Relaxed surfaces of AuTeK3 (Pnma)

Miller indices refer to the conventional cell with roughly a = 8.9 Å, b = 11.8 Å, c = 8.1 Å. A slab's termination, or an adsorbate's site, needn't be the most stable one. Unless it was free, the lattice is the bulk crystal's, which may come from another functional.

A (121) slab (12 Au, 36 K and 12 Te atoms), relaxed in r2SCAN with the first 20 atoms held:
60
Lattice="12.2239 0 0 -1.501 16.6726 0 0 0 28.7597" pbc="T T F"
K 9.023 2.806 12.658
K 3.941 16.275 12.833
K 2.921 7.853 12.914
K 9.181 10.559 13.208
K 0.325 13.588 13.198
Te 0.241 9.906 13.824
Te 5.995 9.612 14.101
K 7.188 6.334 14.346
K 1.176 3.962 14.413
Au 4.182 5.148 14.38
Au 10.294 5.148 14.38
Au 3.431 13.484 14.38
Au 9.543 13.484 14.38
Te 2.368 0.684 14.659
Te 8.123 0.39 14.936
K 6.537 13.381 15.561
K 9.906 16.41 15.551
K 5.442 2.443 15.846
K 2.921 10.693 15.927
K -0.66 7.49 16.102
K 9.013 15.668 8.19
K 10.67 4.626 9.045
K 2.507 14.617 9.022
K 7.24 1.609 9.326
K 8.425 12.221 9.365
Te 5.954 14.628 9.775
Au 4.232 0.996 10.046
Au 10.439 1.522 10.009
Au 3.424 9.675 9.991
Te -0.855 14.009 9.973
Au 9.374 9.313 10.09
K 0.273 10.602 10.369
Te 7.614 4.997 10.569
K 6.327 8.14 10.654
Te 1.057 4.884 11.11
K 4.326 4.125 11.192
K 1.279 1.286 11.259
K 4.732 11.921 11.847
K 10.827 7.029 11.934
K 8.393 15.47 12.031
K 10.693 11.498 16.728
K 9.76 3.267 16.826
K 2.13 15.048 16.912
K 7.084 9.01 17.501
K 4.037 6.171 17.568
Te 7.307 5.412 17.65
K 2.036 2.156 18.106
Te 0.75 5.299 18.19
K 6.59 16.366 18.391
Au 11.213 0.983 18.67
Au 4.131 9.3 18.713
Au 4.939 0.621 18.769
Au 10.148 8.774 18.75
Te 7.717 12.96 18.787
Te 0.909 12.34 18.985
K 1.123 8.687 19.434
K 10.661 14.748 19.394
K 9.917 5.67 19.715
K 4.355 12.351 19.738
K 10.073 11.3 20.57

A (031) slab (16 Au, 48 K and 16 Te atoms), relaxed in r2SCAN with the first 34 atoms held:
80
Lattice="9.1589 0 0 0 26.8448 0 0 0 29.3561" pbc="T T F"
K 1.666 1.512 12.536
K 2.914 14.934 12.536
K 0.606 6.201 12.617
K 3.974 19.623 12.617
K 1.666 10.6 12.834
K 2.914 24.022 12.834
Au 4.579 12.197 12.954
Au 0 25.619 12.954
K 6.245 0.371 13.074
K 7.493 13.793 13.074
K 5.185 4.77 13.291
K 8.553 18.192 13.291
K 6.245 9.459 13.371
K 7.493 22.882 13.371
Te 8.24 3.41 13.931
Te 5.498 16.833 13.931
Au 0 8.535 14.678
Au 4.579 21.957 14.678
Te 3.661 0.236 15.425
Te 0.919 13.659 15.425
K 2.914 7.61 15.985
K 1.666 21.032 15.985
K 3.974 12.299 16.066
K 0.606 25.722 16.066
K 1.666 3.276 16.283
K 2.914 16.698 16.283
Au 4.579 4.873 16.403
Au 0 18.295 16.403
K 7.493 6.469 16.523
K 6.245 19.892 16.523
K 8.553 10.868 16.74
K 5.185 24.291 16.74
K 6.245 2.135 16.82
K 7.493 15.558 16.82
Au 0.596 23.013 7.628
K 0.412 13.529 8.913
K 4.032 26.736 8.913
Te 1.167 1.561 9.145
Te 3.448 14.841 9.106
Au 8.94 5.988 9.341
K 1.385 8.741 9.314
K 2.013 17.964 9.325
K 2.737 4.495 9.382
K 3.078 22.245 9.418
Au 4.937 19.56 9.481
K 8.692 25.461 9.517
K 7.605 21.631 9.568
K 6.482 7.966 9.679
K 5.089 12.058 9.8
K 7.715 3.132 10.414
K 5.993 16.652 10.363
Te 8.186 10.837 10.552
Te 5.606 24.298 10.753
Au 4.602 2.455 10.993
Au 9.123 15.952 10.975
Te 3.688 7.59 11.569
Te 0.941 20.967 12.08
Te 5.52 9.525 17.277
Te 8.268 22.902 17.787
Au 0.022 1.192 18.363
Au 4.543 14.54 18.381
Te 1.027 6.193 18.603
Te 3.606 19.655 18.804
K 3.136 0.515 18.942
K 1.413 13.839 18.993
K 0.509 18.434 19.556
K 1.903 22.526 19.677
K 4.113 5.031 19.839
K 3.026 8.861 19.788
K 7.658 8.246 19.938
Au 0.358 10.932 19.875
K 6.593 12.527 20.031
K 5.965 21.751 20.042
Au 4.36 24.504 20.015
K 7.317 25.996 19.975
Te 5.746 2.086 20.211
Te 8.027 15.651 20.25
K 8.612 3.755 20.443
K 4.992 16.962 20.443
Au 5.175 7.478 21.728
